Relaxed structures from a DFT study of La in place of Zr paired with a vacancy of O at the 180° domain wall on (100) in polar orthorhombic (Pca21) ZrO2

They can include metastable forms and reference structures, such as a clean host or a free molecule. Learned potentials proposed many of the starting structures, and made any amorphous part.

The defect with the wall at one place (LaO127Zr63, charge +1), relaxed in r2SCAN+rVV10:
191
Lattice="5.0826 5.0604 0 -5.0826 5.0604 0 -0.0706 -0.079 42.0612" pbc="T T T"
Zr 0.059 4.987 0.194
Zr 0.06 10.047 0.194
O -2.827 5.844 0.62
O 2.252 5.845 0.62
O -1.274 3.46 1.279
O -1.275 8.52 1.281
O 1.265 3.645 1.384
O 1.265 8.706 1.384
O -0.494 0.81 1.974
O -0.493 5.869 1.976
Zr -2.458 4.946 2.481
Zr 2.624 4.946 2.481
Zr 0.039 2.601 2.809
Zr 0.039 7.662 2.81
O -3.128 6.693 3.272
O 1.955 6.694 3.272
O -1.206 3.982 3.884
O 3.876 3.983 3.884
O -3.751 3.961 4.022
O 1.331 3.961 4.022
O -0.619 1.607 4.568
O -0.62 6.668 4.568
Zr -2.484 2.59 5.097
Zr 2.598 2.59 5.096
Zr 0.059 4.942 5.429
Zr 0.06 10.002 5.429
O -3.163 5.927 5.934
O 1.92 5.927 5.934
O -1.205 3.559 6.49
O -1.205 8.619 6.49
O 1.335 3.565 6.657
O 1.335 8.626 6.657
O -0.626 0.865 7.198
O -0.626 5.925 7.199
Zr -2.478 4.933 7.724
Zr 2.605 4.933 7.724
Zr 0.062 2.581 8.052
Zr 0.062 7.641 8.052
O -3.166 6.65 8.573
O 1.917 6.65 8.573
O -1.203 3.951 9.116
O 3.88 3.951 9.116
O -3.743 3.953 9.285
O 1.339 3.952 9.285
O -0.619 1.587 9.835
O -0.619 6.647 9.835
Zr -2.478 2.572 10.349
Zr -2.478 7.632 10.349
Zr 0.068 4.927 10.678
Zr 0.068 9.987 10.678
O -3.153 5.907 11.203
O 1.93 5.907 11.203
O -1.198 3.55 11.747
O -1.198 8.611 11.747
O 1.342 3.541 11.904
O 1.341 8.601 11.904
O -0.598 0.837 12.489
O -0.597 5.897 12.49
Zr -2.473 4.915 12.973
Zr 2.61 4.915 12.973
Zr 0.078 2.571 13.301
Zr 0.078 7.631 13.301
O -3.112 6.669 13.808
O 1.97 6.668 13.808
O -1.209 3.914 14.385
O 3.874 3.913 14.385
O -3.751 3.97 14.503
O 1.332 3.969 14.503
O -0.486 1.625 15.172
O -0.487 6.684 15.173
Zr -2.476 2.545 15.586
Zr -2.477 7.606 15.588
Zr 0.095 4.893 15.909
Zr 0.093 9.953 15.909
O -2.818 5.749 16.329
O 2.268 5.747 16.328
O 1.251 3.317 17.069
O -1.291 3.642 17.074
O 1.25 8.377 17.065
O -1.291 8.701 17.074
O 0.243 0.681 17.817
O 0.248 5.739 17.818
Zr -2.685 4.878 18.198
Zr 2.397 4.881 18.2
Zr -0.106 2.538 18.521
Zr -0.104 7.596 18.519
O -2.089 6.661 18.982
O 2.99 6.668 18.976
O -3.913 3.942 19.63
O 1.17 3.945 19.64
O -1.375 3.901 19.764
O 3.708 3.897 19.757
O 0.535 1.584 20.335
O 0.529 6.645 20.339
Zr 2.427 2.537 20.803
Zr 2.424 7.6 20.808
Zr -0.106 4.89 21.14
Zr -0.104 9.946 21.132
O -1.97 5.883 21.686
O 3.103 5.865 21.659
O 1.165 3.512 22.242
O 1.159 8.575 22.22
O -1.38 3.51 22.396
O -1.383 8.559 22.391
O 0.582 0.825 22.933
O 0.589 5.867 22.952
Zr -2.656 4.882 23.433
Zr 2.444 4.885 23.419
Zr -0.086 2.544 23.758
Zr -0.108 7.584 23.77
O 3.162 6.587 24.309
O -1.931 6.548 24.406
O -3.937 3.892 24.809
O 1.179 3.914 24.887
O -1.387 3.924 25.024
O 3.695 3.914 24.991
O 0.64 1.541 25.547
O 0.567 6.598 25.605
Zr 2.443 7.581 26.019
Zr 2.464 2.546 26.088
Zr -0.06 4.817 26.414
Zr 4.929 4.947 26.356
O 3.18 5.982 26.977
O -1.833 6.082 27.366
O 1.191 8.646 27.385
O 1.145 3.364 27.508
O -1.4 3.52 27.613
O 3.62 3.666 27.565
O 0.741 5.653 28.125
O 0.571 0.793 28.215
Zr -2.783 4.723 28.654
Zr 2.47 4.909 28.76
Zr -0.106 2.556 29.05
La -0.18 7.456 28.965
O 3.159 6.634 29.639
O 1.129 3.9 30.174
O -3.929 3.982 30.219
O -1.394 4.048 30.223
O 3.575 3.789 30.411
O 0.687 1.531 30.779
O 0.721 6.542 30.935
Zr -2.659 2.612 31.408
Zr 2.27 2.672 31.599
Zr 4.936 4.917 31.721
Zr -0.135 4.958 31.738
O -1.928 5.995 32.086
O 3.16 5.976 32.284
O 1.108 8.638 32.799
O 1.089 3.629 32.875
O -1.429 3.609 32.954
O 3.65 3.631 33.037
O 0.634 0.959 33.416
O 0.544 5.957 33.538
Zr -2.686 4.961 34.04
Zr 2.402 5.008 34.099
Zr -0.149 2.608 34.418
Zr -0.139 7.67 34.39
O -2.003 6.684 34.847
O 3.108 6.701 34.906
O -3.947 4.007 35.415
O 1.127 3.988 35.451
O -1.411 3.996 35.597
O 3.669 3.987 35.625
O 0.547 1.611 36.127
O 0.55 6.696 36.156
Zr -2.68 2.632 36.705
Zr 2.404 2.617 36.691
Zr -0.134 4.973 37.025
Zr 4.941 4.966 37.032
O -2.004 5.947 37.507
O 3.08 5.957 37.518
O 1.13 3.588 38.067
O 1.128 8.658 38.069
O -1.415 3.585 38.21
O -1.417 8.641 38.216
O 0.504 0.871 38.807
O 0.501 5.925 38.813
Zr -2.661 4.96 39.317
Zr 2.42 4.956 39.318
Zr -0.168 2.614 39.644
Zr -0.169 7.672 39.645
O -2.139 6.756 40.108
O 2.944 6.755 40.11
O -3.885 3.909 40.706
O 1.198 3.909 40.708
O -1.344 4.104 40.81
O 3.738 4.103 40.812
O 0.189 1.709 41.466
O 0.184 6.771 41.469
Zr -2.682 2.568 41.932
Zr 2.401 2.568 41.933

The defect with the wall at one place (LaO127Zr63, charge +1), relaxed in r2SCAN+rVV10:
191
Lattice="5.0826 5.0604 0 -5.0826 5.0604 0 -0.0706 -0.079 42.0612" pbc="T T T"
Zr 0.066 4.951 0.141
Zr 0.064 10.012 0.141
O -2.815 5.811 0.607
O 2.272 5.808 0.603
O -1.28 3.419 1.262
O -1.28 8.48 1.26
O 1.262 3.61 1.37
O 1.262 8.67 1.366
O -0.49 0.768 1.961
O -0.49 5.828 1.959
Zr -2.461 4.909 2.43
Zr 2.622 4.913 2.431
Zr 0.028 2.567 2.759
Zr 0.029 7.627 2.755
O -3.144 6.648 3.273
O 1.94 6.656 3.261
O -1.222 3.942 3.866
O 3.861 3.94 3.86
O -3.766 3.938 4.008
O 1.315 3.929 4.016
O -0.648 6.629 4.549
O -0.646 1.572 4.551
Zr -2.507 2.553 5.048
Zr -2.505 7.615 5.044
Zr 0.029 4.908 5.388
Zr 0.03 9.97 5.378
O 1.874 5.902 5.931
O -3.227 5.933 5.975
O -1.237 3.532 6.477
O -1.239 8.605 6.46
O 1.307 8.584 6.625
O 1.311 3.521 6.666
O -0.682 0.851 7.18
O -0.703 5.913 7.165
Zr -2.526 4.901 7.674
Zr 2.569 4.909 7.677
Zr 0.022 2.551 8.02
Zr -0.005 7.629 7.999
O 1.795 6.56 8.608
O -3.304 6.499 8.76
O -1.236 3.942 9.092
O 3.835 3.945 9.08
O -3.803 3.924 9.217
O 1.332 3.888 9.284
O -0.726 1.574 9.802
O -0.743 6.641 9.773
Zr -2.551 2.561 10.277
Zr 2.548 2.553 10.38
Zr 0.061 4.942 10.594
Zr -0.001 10.004 10.605
O 1.719 6.106 11.354
O -1.274 8.693 11.62
O -1.204 3.414 11.734
O -3.643 3.783 11.711
O 1.285 3.727 11.922
O -3.414 6.327 11.854
O -0.863 5.816 12.204
O -0.746 0.794 12.421
Zr -2.344 4.764 12.949
Zr 2.648 4.856 13.039
Zr 0.087 2.478 13.132
La 0.162 7.544 13.207
O 2.025 6.451 14.063
O -1.045 3.824 14.299
O 1.467 3.535 14.522
O 3.918 3.99 14.539
O -3.534 4.039 14.599
O -0.435 1.536 15.006
O -1 6.333 14.95
Zr -2.305 2.538 15.666
Zr -2.308 7.665 15.841
Zr 0.168 4.894 15.921
Zr -4.925 4.937 15.981
O 1.922 5.926 16.514
O -3.196 5.988 16.535
O -1.069 3.594 16.979
O -1.077 8.637 17.113
O -3.617 3.545 17.21
O 1.433 3.609 17.262
O -0.598 5.988 17.619
O -0.653 0.941 17.68
Zr -2.386 4.942 18.27
Zr 2.676 4.961 18.336
Zr 0.157 2.567 18.62
Zr 0.159 7.637 18.641
O -3.104 6.637 19.131
O 1.958 6.641 19.157
O -1.111 3.95 19.628
O 3.97 3.961 19.681
O -3.656 3.956 19.845
O 1.425 3.941 19.873
O -0.574 6.621 20.341
O -0.565 1.576 20.356
Zr -2.396 2.589 20.935
Zr -2.4 7.639 20.939
Zr -4.941 4.937 21.259
Zr 0.147 4.937 21.258
O -3.101 5.93 21.764
O 1.982 5.936 21.764
O -1.121 3.566 22.29
O -1.122 8.617 22.302
O 1.416 3.566 22.486
O 1.417 8.625 22.478
O -0.559 0.872 23.008
O -0.557 5.934 23.005
Zr -2.407 4.937 23.561
Zr 2.676 4.936 23.563
Zr 0.139 2.579 23.89
Zr 0.138 7.641 23.89
O -3.092 6.655 24.389
O 1.99 6.655 24.389
O -1.133 3.952 24.93
O 3.949 3.954 24.935
O -3.677 3.958 25.098
O 1.406 3.957 25.101
O -0.54 1.599 25.667
O -0.541 6.658 25.665
Zr -2.415 2.581 26.186
Zr -2.415 7.642 26.188
Zr -4.949 4.929 26.515
Zr 0.134 4.929 26.515
O -3.059 5.887 26.994
O 2.023 5.888 26.994
O -1.155 3.577 27.571
O -1.155 8.637 27.573
O 1.383 3.527 27.698
O 1.383 8.587 27.697
O -0.443 0.809 28.355
O -0.443 5.869 28.354
Zr -2.431 4.94 28.803
Zr 2.651 4.94 28.803
Zr 0.145 2.596 29.122
Zr 0.145 7.656 29.122
O -2.786 6.795 29.517
O 2.297 6.795 29.517
O -1.253 3.835 30.259
O 3.829 3.835 30.259
O -3.795 4.162 30.264
O 1.288 4.162 30.264
O 0.274 1.732 31.005
O 0.274 6.792 31.005
Zr -2.649 2.592 31.415
Zr 2.434 2.592 31.415
Zr -0.076 4.937 31.735
Zr -0.076 9.997 31.735
O -2.068 5.861 32.164
O 3.015 5.861 32.164
O 1.192 3.518 32.83
O 1.192 8.578 32.83
O -1.351 3.57 32.945
O -1.351 8.63 32.945
O 0.547 0.818 33.531
O 0.547 5.878 33.531
Zr -2.641 4.918 34.02
Zr 2.442 4.918 34.02
Zr -0.097 2.573 34.35
Zr -0.097 7.633 34.35
O -1.979 6.657 34.846
O 3.103 6.657 34.846
O -3.915 3.949 35.429
O 1.168 3.949 35.429
O -1.375 3.947 35.576
O 3.708 3.947 35.576
O 0.564 1.589 36.146
O 0.564 6.65 36.146
Zr -2.65 2.57 36.64
Zr 2.433 2.57 36.64
Zr -0.106 4.919 36.976
Zr -0.106 9.979 36.976
O -1.982 5.899 37.495
O 3.101 5.899 37.494
O 1.157 3.547 38.053
O 1.157 8.607 38.053
O -1.39 3.53 38.185
O -1.39 8.589 38.184
O 0.522 0.816 38.802
O 0.521 5.877 38.802
Zr -2.642 4.912 39.261
Zr 2.441 4.912 39.261
Zr -0.146 2.567 39.591
Zr -0.145 7.628 39.591
O -2.118 6.707 40.096
O 2.963 6.708 40.094
O -3.875 3.874 40.689
O 1.208 3.873 40.688
O -1.336 4.056 40.79
O 3.747 4.056 40.789
O 0.21 1.676 41.453
O 0.214 6.735 41.452
Zr -2.676 2.531 41.877
Zr 2.405 2.532 41.877

The defect with the wall at one place (LaO127Zr63, charge +1), relaxed in r2SCAN+rVV10:
191
Lattice="5.0826 5.0604 0 -5.0826 5.0604 0 -0.0706 -0.079 42.0612" pbc="T T T"
Zr 0.067 4.971 0.178
Zr 0.067 10.032 0.178
O -2.814 5.83 0.617
O 2.269 5.83 0.617
O -1.267 3.442 1.275
O -1.267 8.503 1.275
O 1.272 3.631 1.379
O 1.272 8.691 1.379
O -0.482 0.791 1.973
O -0.481 5.852 1.973
Zr -2.448 4.93 2.465
Zr 2.634 4.93 2.465
Zr 0.049 2.586 2.793
Zr 0.049 7.646 2.793
O -3.117 6.678 3.269
O 1.966 6.677 3.269
O -1.197 3.966 3.877
O 3.886 3.966 3.877
O -3.742 3.947 4.016
O 1.341 3.947 4.016
O -0.609 1.593 4.566
O -0.609 6.654 4.566
Zr -2.474 2.574 5.079
Zr -2.474 7.635 5.079
Zr 0.069 4.926 5.412
Zr 0.069 9.986 5.411
O -3.153 5.912 5.93
O 1.93 5.912 5.93
O -1.195 3.546 6.483
O -1.195 8.606 6.483
O 1.346 3.549 6.649
O 1.346 8.61 6.649
O -0.615 0.85 7.195
O -0.615 5.91 7.195
Zr -2.468 4.92 7.706
Zr 2.615 4.92 7.706
Zr 0.072 2.568 8.033
Zr 0.072 7.628 8.033
O -3.155 6.636 8.568
O 1.927 6.636 8.568
O -1.193 3.937 9.108
O 3.89 3.936 9.108
O -3.733 3.942 9.275
O 1.35 3.941 9.276
O -0.608 1.575 9.83
O -0.608 6.635 9.831
Zr -2.467 2.559 10.329
Zr -2.468 7.619 10.329
Zr 0.078 4.913 10.658
Zr 0.077 9.974 10.658
O -3.143 5.895 11.196
O 1.94 5.895 11.196
O -1.188 3.539 11.738
O -1.189 8.6 11.738
O 1.352 3.528 11.894
O 1.351 8.587 11.891
O -0.588 0.823 12.482
O -0.586 5.884 12.482
Zr -2.463 4.904 12.951
Zr 2.619 4.905 12.952
Zr 0.086 2.559 13.281
Zr 0.088 7.621 13.278
O -3.099 6.657 13.798
O 1.979 6.659 13.798
O -1.201 3.902 14.377
O 3.882 3.9 14.375
O -3.743 3.965 14.49
O 1.339 3.959 14.495
O -0.47 1.615 15.16
O -0.475 6.672 15.162
Zr -2.466 2.535 15.565
Zr -2.467 7.592 15.563
Zr 0.101 4.885 15.889
Zr 0.09 9.935 15.887
O -2.797 5.747 16.334
O 2.297 5.728 16.308
O 1.258 8.362 17.045
O 1.266 3.304 17.071
O -1.279 3.633 17.062
O -1.282 8.668 17.065
O 0.24 0.681 17.794
O 0.28 5.723 17.811
Zr -2.688 4.856 18.18
Zr 2.409 4.866 18.171
Zr -0.093 2.533 18.498
Zr -0.098 7.575 18.515
O 3.002 6.66 18.95
O -2.058 6.596 19.058
O -3.931 3.928 19.587
O -1.378 3.911 19.749
O 1.191 3.943 19.66
O 3.702 3.898 19.711
O 0.572 1.58 20.306
O 0.499 6.634 20.374
Zr 2.454 2.545 20.815
Zr 2.431 7.584 20.751
Zr 4.927 4.936 21.089
Zr -0.064 4.809 21.152
O 3.134 5.954 21.669
O -1.862 6.069 22.082
O 1.192 8.635 22.132
O 1.153 3.35 22.259
O -1.401 3.511 22.342
O 3.62 3.66 22.288
O 0.545 0.776 22.95
O 0.713 5.626 22.88
Zr -2.788 4.717 23.389
Zr 2.461 4.898 23.488
La -0.185 7.451 23.693
Zr -0.108 2.551 23.786
O 3.146 6.629 24.358
O 1.126 3.896 24.916
O -3.934 3.976 24.953
O -1.399 4.036 24.956
O 3.571 3.78 25.14
O 0.687 1.524 25.507
O 0.712 6.54 25.668
Zr -2.664 2.603 26.14
Zr 2.268 2.665 26.333
Zr 4.935 4.908 26.453
Zr -0.135 4.951 26.469
O -1.93 5.987 26.818
O 3.159 5.969 27.013
O 1.106 8.631 27.531
O 1.087 3.622 27.609
O -1.431 3.603 27.689
O -1.434 8.686 27.772
O 0.637 0.955 28.142
O 0.548 5.952 28.267
Zr -2.688 4.956 28.773
Zr 2.401 5.003 28.834
Zr -0.137 7.662 29.123
Zr -0.147 2.603 29.15
O -1.996 6.672 29.583
O 3.116 6.689 29.642
O -3.946 4.001 30.147
O 1.128 3.982 30.183
O -1.411 3.983 30.339
O 3.669 3.974 30.367
O 0.561 1.6 30.847
O 0.565 6.684 30.877
Zr -2.676 2.623 31.443
Zr 2.407 2.608 31.429
Zr -0.131 4.969 31.756
Zr 4.943 4.962 31.762
O -1.983 5.953 32.247
O 3.101 5.962 32.258
O 1.13 3.58 32.796
O 1.127 8.649 32.797
O -1.41 3.595 32.975
O -1.411 8.652 32.98
O 0.562 0.899 33.499
O 0.559 5.953 33.506
Zr -2.674 4.961 34.06
Zr 2.408 4.957 34.061
Zr -0.136 2.604 34.387
Zr -0.137 7.662 34.388
O -1.986 6.676 34.885
O 3.098 6.675 34.886
O -3.951 3.977 35.427
O 1.131 3.977 35.43
O -1.409 3.979 35.599
O 3.673 3.977 35.602
O 0.552 1.61 36.144
O 0.55 6.671 36.146
Zr -2.674 2.601 36.682
Zr 2.408 2.601 36.684
Zr -0.132 4.953 37.015
Zr 4.95 4.953 37.014
O -1.997 5.933 37.513
O 3.085 5.933 37.514
O 1.135 3.578 38.064
O 1.135 8.638 38.063
O -1.41 3.562 38.205
O -1.41 8.623 38.206
O 0.51 0.85 38.809
O 0.509 5.909 38.809
Zr -2.655 4.94 39.302
Zr 2.428 4.94 39.302
Zr -0.16 2.596 39.629
Zr -0.16 7.656 39.629
O -2.129 6.736 40.106
O 2.953 6.736 40.107
O -3.879 3.893 40.703
O 1.204 3.893 40.703
O -1.338 4.085 40.806
O 3.744 4.085 40.807
O 0.2 1.695 41.464
O 0.2 6.755 41.464
Zr -2.674 2.553 41.917
Zr 2.409 2.553 41.917

The defect with the wall at one place (LaO127Zr63, charge +1), relaxed in r2SCAN+rVV10:
191
Lattice="5.0826 5.0604 0 -5.0826 5.0604 0 -0.0706 -0.079 42.0612" pbc="T T T"
Zr 0.071 4.96 0.173
Zr 0.071 10.02 0.173
O -2.809 5.82 0.613
O 2.273 5.82 0.613
O -1.266 3.436 1.273
O -1.266 8.496 1.273
O 1.274 3.623 1.377
O 1.274 8.683 1.377
O -0.479 0.785 1.97
O -0.479 5.845 1.97
Zr -2.45 4.927 2.46
Zr 2.633 4.927 2.46
Zr 0.046 2.581 2.788
Zr 0.046 7.642 2.788
O -3.121 6.675 3.268
O 1.962 6.675 3.268
O -1.202 3.964 3.875
O 3.881 3.964 3.875
O -3.748 3.946 4.017
O 1.335 3.946 4.017
O -0.618 1.594 4.564
O -0.618 6.654 4.564
Zr -2.482 2.577 5.077
Zr -2.482 7.637 5.077
Zr 0.059 4.928 5.409
Zr 0.059 9.988 5.409
O -3.169 5.921 5.933
O 1.913 5.92 5.932
O -1.21 3.554 6.482
O -1.21 8.615 6.482
O 1.332 3.557 6.655
O 1.332 8.618 6.654
O -0.635 0.86 7.192
O -0.635 5.92 7.192
Zr -2.485 4.933 7.705
Zr 2.597 4.933 7.705
Zr 0.051 2.577 8.032
Zr 0.051 7.638 8.032
O -3.184 6.642 8.576
O 1.899 6.643 8.575
O -1.214 3.949 9.108
O 3.868 3.948 9.107
O -3.755 3.952 9.287
O 1.327 3.951 9.289
O -0.646 1.585 9.823
O -0.646 6.645 9.824
Zr -2.493 2.575 10.333
Zr -2.492 7.635 10.333
Zr 0.047 4.932 10.659
Zr 0.047 9.992 10.657
O -3.194 5.931 11.217
O 1.891 5.927 11.211
O -1.22 3.563 11.74
O -1.22 8.625 11.735
O 1.323 3.556 11.923
O 1.322 8.616 11.917
O -0.652 0.866 12.457
O -0.653 5.927 12.458
Zr -2.499 4.935 12.961
Zr 2.586 4.937 12.96
Zr 0.041 2.579 13.287
Zr 0.042 7.64 13.284
O 1.886 6.648 13.84
O -3.202 6.636 13.861
O -1.226 3.946 14.375
O 3.859 3.944 14.363
O -3.763 3.966 14.546
O 1.314 3.954 14.554
O -0.659 1.589 15.092
O -0.656 6.637 15.096
Zr -2.506 2.572 15.583
Zr 2.584 2.583 15.586
Zr 0.033 4.925 15.918
Zr 0.04 10.003 15.916
O 1.876 5.908 16.456
O -3.205 5.959 16.533
O -1.228 3.559 17.021
O -1.223 8.64 16.979
O 1.318 8.604 17.136
O 1.322 3.524 17.195
O -0.677 5.924 17.746
O -0.624 0.864 17.75
Zr -2.521 4.919 18.211
Zr 2.577 4.931 18.203
Zr 0.057 7.628 18.514
Zr 0.032 2.61 18.583
O 1.923 6.674 19.022
O -3.233 6.534 19.376
O 3.827 3.891 19.586
O -1.244 3.975 19.649
O -3.801 3.988 19.706
O 1.311 3.999 19.784
O -0.683 1.629 20.37
O -0.446 6.739 20.463
Zr -2.55 2.561 20.777
Zr -2.404 7.685 20.885
Zr 0.017 10.023 21.064
Zr 0.071 4.885 21.235
O 1.955 5.948 21.73
O 3.721 3.994 22.217
O 1.328 8.668 22.169
O 1.3 3.282 22.301
O -1.321 3.534 22.288
O -2.008 6.321 22.467
O 0.513 0.81 22.848
O 0.227 5.253 23.294
Zr -2.678 4.739 23.464
Zr 2.304 4.886 23.563
La -0.094 7.472 23.596
Zr -0.061 2.571 23.781
O 3.131 6.601 24.252
O 1.181 3.832 25.024
O -1.373 3.884 25.028
O -3.889 3.973 24.954
O 3.618 3.692 25.09
O 0.731 1.466 25.458
O 0.727 6.522 25.637
Zr -2.645 2.548 26.14
Zr 2.329 2.602 26.335
Zr -0.104 9.919 26.419
Zr -0.091 4.91 26.463
O -1.904 5.904 26.808
O 3.188 5.902 26.963
O 1.146 8.588 27.524
O 1.134 3.568 27.615
O -1.39 3.554 27.705
O -1.388 8.634 27.752
O 0.667 0.91 28.12
O 0.596 5.914 28.247
Zr -2.651 4.909 28.759
Zr 2.443 4.95 28.816
Zr -0.106 2.562 29.135
Zr -0.096 7.62 29.114
O -1.958 6.63 29.57
O 3.149 6.642 29.625
O -3.912 3.96 30.138
O 1.166 3.948 30.177
O -1.375 3.938 30.339
O 3.706 3.932 30.354
O 0.6 1.559 30.84
O 0.597 6.645 30.869
Zr -2.643 2.584 31.43
Zr 2.439 2.571 31.417
Zr -0.1 4.929 31.746
Zr -0.107 9.985 31.751
O -1.952 5.918 32.241
O 3.134 5.925 32.25
O 1.161 3.544 32.788
O 1.159 8.614 32.787
O -1.381 3.56 32.97
O -1.382 8.618 32.972
O 0.588 0.864 33.494
O 0.587 5.92 33.5
Zr -2.647 4.93 34.049
Zr 2.435 4.926 34.05
Zr -0.111 2.571 34.377
Zr -0.112 7.63 34.378
O -1.962 6.646 34.88
O 3.121 6.644 34.882
O -3.929 3.948 35.419
O 1.154 3.949 35.422
O -1.387 3.95 35.594
O 3.696 3.949 35.595
O 0.573 1.583 36.14
O 0.571 6.644 36.142
Zr -2.656 2.577 36.673
Zr 2.427 2.578 36.675
Zr -0.116 4.928 37.006
Zr -0.116 9.989 37.006
O -1.98 5.91 37.51
O 3.102 5.91 37.51
O 1.15 3.557 38.059
O 1.15 8.618 38.057
O -1.396 3.541 38.201
O -1.396 8.602 38.202
O 0.521 0.83 38.805
O 0.521 5.89 38.806
Zr -2.644 4.923 39.294
Zr 2.439 4.923 39.295
Zr -0.149 2.577 39.622
Zr -0.149 7.637 39.622
O -2.122 6.721 40.104
O 2.961 6.721 40.104
O -3.872 3.881 40.699
O 1.211 3.881 40.699
O -1.331 4.069 40.802
O 3.752 4.069 40.803
O 0.206 1.683 41.462
O 0.206 6.744 41.462
Zr -2.669 2.543 41.91
Zr 2.414 2.543 41.91

The defect with the wall at one place (LaO127Zr63, charge +1), relaxed in r2SCAN+rVV10:
191
Lattice="5.0826 5.0604 0 -5.0826 5.0604 0 -0.0706 -0.079 42.0612" pbc="T T T"
Zr -4.978 4.971 0.177
Zr 0.105 4.971 0.177
O -2.785 5.824 0.614
O 2.298 5.824 0.614
O -1.239 3.438 1.274
O -1.239 8.498 1.274
O 1.301 3.626 1.379
O 1.301 8.686 1.379
O -0.457 0.785 1.97
O -0.457 5.846 1.97
Zr -2.426 4.925 2.463
Zr 2.657 4.925 2.463
Zr 0.068 2.581 2.789
Zr 0.068 7.641 2.789
O -3.101 6.67 3.264
O 1.981 6.67 3.264
O -1.183 3.957 3.875
O 3.899 3.957 3.875
O -3.729 3.94 4.015
O 1.354 3.94 4.015
O -0.6 1.585 4.559
O -0.6 6.645 4.559
Zr -2.468 2.563 5.075
Zr -2.468 7.623 5.075
Zr 0.072 4.916 5.407
Zr 0.072 9.977 5.407
O -3.155 5.905 5.926
O 1.927 5.905 5.926
O -1.198 3.536 6.478
O -1.198 8.596 6.478
O 1.342 3.539 6.648
O 1.342 8.599 6.648
O -0.627 0.839 7.185
O -0.627 5.899 7.185
Zr -2.478 4.91 7.701
Zr 2.605 4.91 7.701
Zr 0.057 2.556 8.027
Zr 0.057 7.617 8.027
O -3.181 6.617 8.565
O 1.902 6.617 8.565
O -1.213 3.921 9.101
O 3.869 3.92 9.101
O -3.753 3.924 9.279
O 1.33 3.923 9.28
O -0.645 1.556 9.812
O -0.644 6.616 9.812
Zr -2.495 2.54 10.325
Zr -2.495 7.6 10.326
Zr 0.042 9.959 10.65
Zr 0.042 4.898 10.65
O -3.197 5.891 11.2
O 1.886 5.891 11.2
O -1.226 3.524 11.728
O -1.225 8.585 11.725
O 1.315 3.518 11.911
O 1.314 8.577 11.907
O -0.664 0.824 12.442
O -0.663 5.884 12.443
Zr -2.508 4.89 12.95
Zr 2.574 4.893 12.95
Zr 0.027 2.538 13.275
Zr 0.029 7.597 13.272
O -3.216 6.593 13.833
O 1.865 6.595 13.832
O -1.242 3.897 14.359
O 3.84 3.894 14.351
O -3.782 3.909 14.535
O 1.299 3.904 14.544
O -0.678 1.533 15.071
O -0.678 6.591 15.075
Zr -2.526 2.518 15.576
Zr -2.525 7.578 15.571
Zr 0.013 4.88 15.906
Zr 0.011 9.939 15.895
O -3.236 5.879 16.473
O 1.857 5.866 16.463
O -1.254 3.509 16.99
O -1.255 8.572 16.971
O 1.281 8.54 17.149
O 1.289 3.489 17.179
O -0.692 0.815 17.706
O -0.703 5.87 17.718
Zr -2.546 4.874 18.194
Zr 2.556 4.858 18.197
Zr 0.007 2.523 18.535
Zr -0.008 7.581 18.525
O 1.814 6.543 19.099
O -3.257 6.562 19.146
O -1.269 3.882 19.626
O 3.822 3.863 19.582
O -3.804 3.915 19.719
O 1.279 3.909 19.823
O -0.725 1.521 20.341
O -0.663 6.59 20.433
Zr 2.503 7.545 20.763
Zr 2.54 2.538 20.859
Zr 0.039 9.967 21.134
Zr -0.014 4.818 21.202
O -3.187 5.949 21.881
O 1.738 5.931 21.896
O -1.303 3.385 22.236
O 1.347 8.601 22.19
O -1.332 8.716 22.159
O 1.25 3.435 22.471
O -0.417 0.669 23.066
O -0.804 5.581 23.084
Zr -2.549 4.677 23.399
Zr 2.672 4.893 23.516
La 0.164 7.446 23.719
Zr -0.092 2.557 23.822
O 2.744 6.796 24.295
O -3.732 4.143 25.013
O 1.289 4.131 24.969
O -1.227 3.814 25.082
O 3.767 3.752 25.073
O 0.811 1.599 25.423
O 0.617 6.717 25.851
Zr -2.604 2.603 26.22
Zr 2.432 2.711 26.288
Zr -0.032 4.972 26.491
Zr 0.015 9.988 26.464
O -1.901 5.97 26.818
O 3.276 5.954 26.946
O 1.218 3.61 27.6
O 1.222 8.665 27.593
O -1.315 3.644 27.745
O -1.302 8.693 27.741
O 0.707 0.969 28.14
O 0.672 5.942 28.314
Zr -2.584 4.984 28.793
Zr 2.519 4.994 28.831
Zr -0.024 7.671 29.137
Zr -0.039 2.629 29.151
O -1.892 6.703 29.587
O 3.207 6.702 29.624
O -3.844 4.019 30.169
O 1.24 3.999 30.191
O -1.308 3.994 30.359
O 3.775 3.989 30.36
O 0.661 1.612 30.851
O 0.653 6.706 30.899
Zr -2.578 2.633 31.447
Zr 2.505 2.623 31.435
Zr -0.038 4.982 31.764
Zr -0.04 10.036 31.767
O -1.895 5.962 32.253
O 3.191 5.969 32.258
O 1.22 3.588 32.801
O 1.22 8.657 32.806
O -1.32 3.605 32.982
O -1.321 8.662 32.98
O 0.646 0.907 33.506
O 0.644 5.96 33.518
Zr -2.591 4.967 34.065
Zr 2.491 4.964 34.063
Zr -0.056 2.611 34.391
Zr -0.057 7.67 34.392
O -1.909 6.685 34.889
O 3.173 6.683 34.889
O -3.876 3.986 35.432
O 1.207 3.985 35.433
O -1.336 3.984 35.603
O 3.747 3.984 35.602
O 0.621 1.616 36.15
O 0.619 6.678 36.153
Zr -2.607 2.607 36.684
Zr 2.476 2.607 36.685
Zr -0.068 4.96 37.017
Zr -0.068 10.02 37.017
O -1.936 5.936 37.517
O 3.146 5.936 37.517
O 1.193 3.581 38.065
O 1.194 8.641 38.065
O -1.352 3.567 38.206
O -1.352 8.627 38.206
O 0.565 0.852 38.813
O 0.564 5.912 38.814
Zr -2.603 4.94 39.303
Zr 2.479 4.94 39.303
Zr -0.111 2.597 39.629
Zr -0.111 7.657 39.629
O -2.082 6.738 40.108
O 3 6.738 40.108
O -3.835 3.894 40.702
O 1.248 3.894 40.702
O -1.295 4.085 40.807
O 3.788 4.085 40.806
O 0.243 1.696 41.465
O 0.243 6.757 41.465
Zr -2.64 2.549 41.915
Zr 2.443 2.549 41.915
